Relaxed structures: F-43m CuCl(110) on Pnma YScO3(100)

2 cells of CuCl(110) on 1 of YScO3(100), with [001] along [001]; the film is strained by +4.7% and +1.7% in the plane and −3.7% along its normal. The learned potential PET-MAD placed the film on the substrate, for up to three pairs of terminations. DFT then relaxed up to 6 Å on each side of the interface, with the rest of the substrate held and the rest of the film rigid, and the same atoms of each slab alone.

The interface (24 Cl, 24 Cu, 42 O, 14 Sc and 14 Y atoms), relaxed in r2SCAN+rVV10:
118
Lattice="5.4169 0 0 0 7.8883 0 0 0 53.76" pbc="T T F"
O 3.432 0.138 6.604
O 3.432 3.809 6.603
O 0.574 1.974 7.05
Y 2.796 5.918 7.276
Sc 5.248 0.116 7.46
Sc 5.247 3.831 7.459
Y 2.654 1.975 7.614
O 4.911 5.918 7.613
O 1.573 4.487 8.559
O 1.574 7.346 8.559
O 4.4 0.506 9.208
O 4.399 3.435 9.206
O 1.989 1.973 9.881
Y 0.148 5.917 9.874
Sc 2.673 0.02 10.243
Sc 2.672 3.925 10.244
O 3.386 5.917 10.491
Y 5.303 1.973 10.634
O 1.044 4.484 11.389
O 1.046 7.349 11.389
O 3.734 0.532 12
O 3.734 3.413 12
Y 2.606 5.916 12.738
O 0.702 1.972 12.776
Sc 0 0 13.102
Sc 0 3.944 13.102
O 4.715 5.916 13.428
Y 2.811 1.972 13.466
O 1.683 4.476 14.204
O 1.683 7.357 14.204
O 4.392 0.532 14.858
O 4.392 3.413 14.858
O 2.006 1.972 15.633
Y 0.102 5.916 15.595
Sc 2.708 0 15.959
Sc 2.708 3.944 15.959
Y 5.314 1.972 16.323
O 3.41 5.916 16.285
O 1.025 4.476 17.061
O 1.025 7.357 17.061
O 3.734 0.532 17.715
O 3.734 3.413 17.715
O 0.702 1.972 18.491
Y 2.606 5.916 18.453
Sc 0 0 18.817
Sc 0 3.944 18.817
O 4.715 5.916 19.143
Y 2.811 1.972 19.181
O 1.683 4.476 19.918
O 1.683 7.357 19.918
O 4.381 3.416 20.55
O 4.388 0.526 20.557
Y 0.1 5.917 21.311
O 2.026 1.969 21.366
Sc 2.729 0.002 21.67
Sc 2.72 3.944 21.659
Y 5.299 1.98 22.034
O 3.388 5.916 21.973
O 1.023 4.439 22.739
O 1.042 7.369 22.764
O 3.807 0.558 23.409
O 3.776 3.415 23.41
O 0.626 1.972 24.159
Y 2.687 5.898 24.173
Sc 0.072 4.015 24.484
Sc 0.079 7.811 24.481
O 4.795 5.913 24.6
Y 2.668 2.001 24.779
O 1.896 4.187 25.413
O 1.95 7.694 25.384
Cl 4.551 2.212 26.759
Cu 1.324 4.972 27.078
Cu 2.041 7.545 27.216
Cl 4.999 6.333 27.536
Cu 3.225 1.733 28.532
Cu 3.244 5.627 28.732
Cl 2.025 3.753 28.994
Cl 2.182 7.784 29.342
Cl 4.672 1.834 30.684
Cu 0.509 3.739 30.836
Cl 4.711 5.688 30.822
Cu 0.253 7.731 31.067
Cu 3.244 1.761 32.606
Cl 2.014 3.732 32.609
Cu 3.244 5.705 32.606
Cl 2.014 7.676 32.609
Cl 4.723 1.76 34.424
Cu 0.536 3.733 34.421
Cl 4.723 5.704 34.424
Cu 0.536 7.677 34.421
Cu 3.244 1.761 36.236
Cl 2.014 3.732 36.239
Cu 3.244 5.705 36.236
Cl 2.014 7.676 36.239
Cl 4.723 1.76 38.053
Cu 0.536 3.733 38.05
Cl 4.723 5.704 38.053
Cu 0.536 7.677 38.05
Cu 3.244 1.761 39.865
Cl 2.014 3.732 39.868
Cu 3.244 5.705 39.865
Cl 2.014 7.676 39.868
Cl 4.723 1.76 41.683
Cu 0.536 3.733 41.68
Cl 4.723 5.704 41.683
Cu 0.536 7.677 41.68
Cl 2.166 3.753 43.358
Cl 2.166 7.698 43.358
Cu 3.337 1.713 43.773
Cu 3.337 5.657 43.773
Cl 5.037 2.216 45.228
Cl 5.037 6.16 45.228
Cu 1.176 0.596 45.289
Cu 1.176 4.54 45.289
Cu 3.096 1.845 46.347
Cu 3.096 5.789 46.347
Cl 2.307 3.84 47.138
Cl 2.307 7.784 47.138

The strained slab of F-43m CuCl(110) alone (24 Cl and 24 Cu atoms), relaxed in r2SCAN+rVV10:
48
Lattice="5.4169 0 0 0 7.8883 0 0 0 33.6" pbc="T T F"
Cl 5.051 1.877 6.803
Cl 5.051 5.817 6.799
Cu 0.421 3.828 7.59
Cu 0.415 7.772 7.595
Cl 2.357 0.224 8.722
Cu 3.925 2.561 8.657
Cl 2.36 4.169 8.72
Cu 3.927 6.507 8.656
Cu 0.661 3.666 10.172
Cu 0.659 7.611 10.173
Cl 4.9 1.765 10.592
Cl 4.901 5.708 10.592
Cu 3.266 1.752 12.269
Cl 2.037 3.724 12.272
Cu 3.266 5.697 12.269
Cl 2.037 7.668 12.272
Cl 4.745 1.751 14.087
Cu 0.558 3.725 14.084
Cl 4.745 5.696 14.087
Cu 0.558 7.669 14.084
Cu 3.266 1.752 15.898
Cl 2.037 3.724 15.901
Cu 3.266 5.697 15.898
Cl 2.037 7.668 15.901
Cl 4.745 1.751 17.716
Cu 0.558 3.725 17.713
Cl 4.745 5.696 17.716
Cu 0.558 7.669 17.713
Cu 3.266 1.752 19.528
Cl 2.037 3.724 19.531
Cu 3.266 5.697 19.528
Cl 2.037 7.668 19.531
Cl 4.745 1.751 21.346
Cu 0.558 3.725 21.343
Cl 4.745 5.696 21.346
Cu 0.558 7.669 21.343
Cl 2.188 3.745 23.021
Cl 2.188 7.689 23.021
Cu 3.359 1.705 23.436
Cu 3.359 5.649 23.436
Cl 5.059 2.208 24.891
Cl 5.059 6.152 24.891
Cu 1.198 0.587 24.952
Cu 1.198 4.532 24.952
Cu 3.118 1.837 26.01
Cu 3.118 5.781 26.01
Cl 2.329 3.832 26.801
Cl 2.329 7.776 26.801
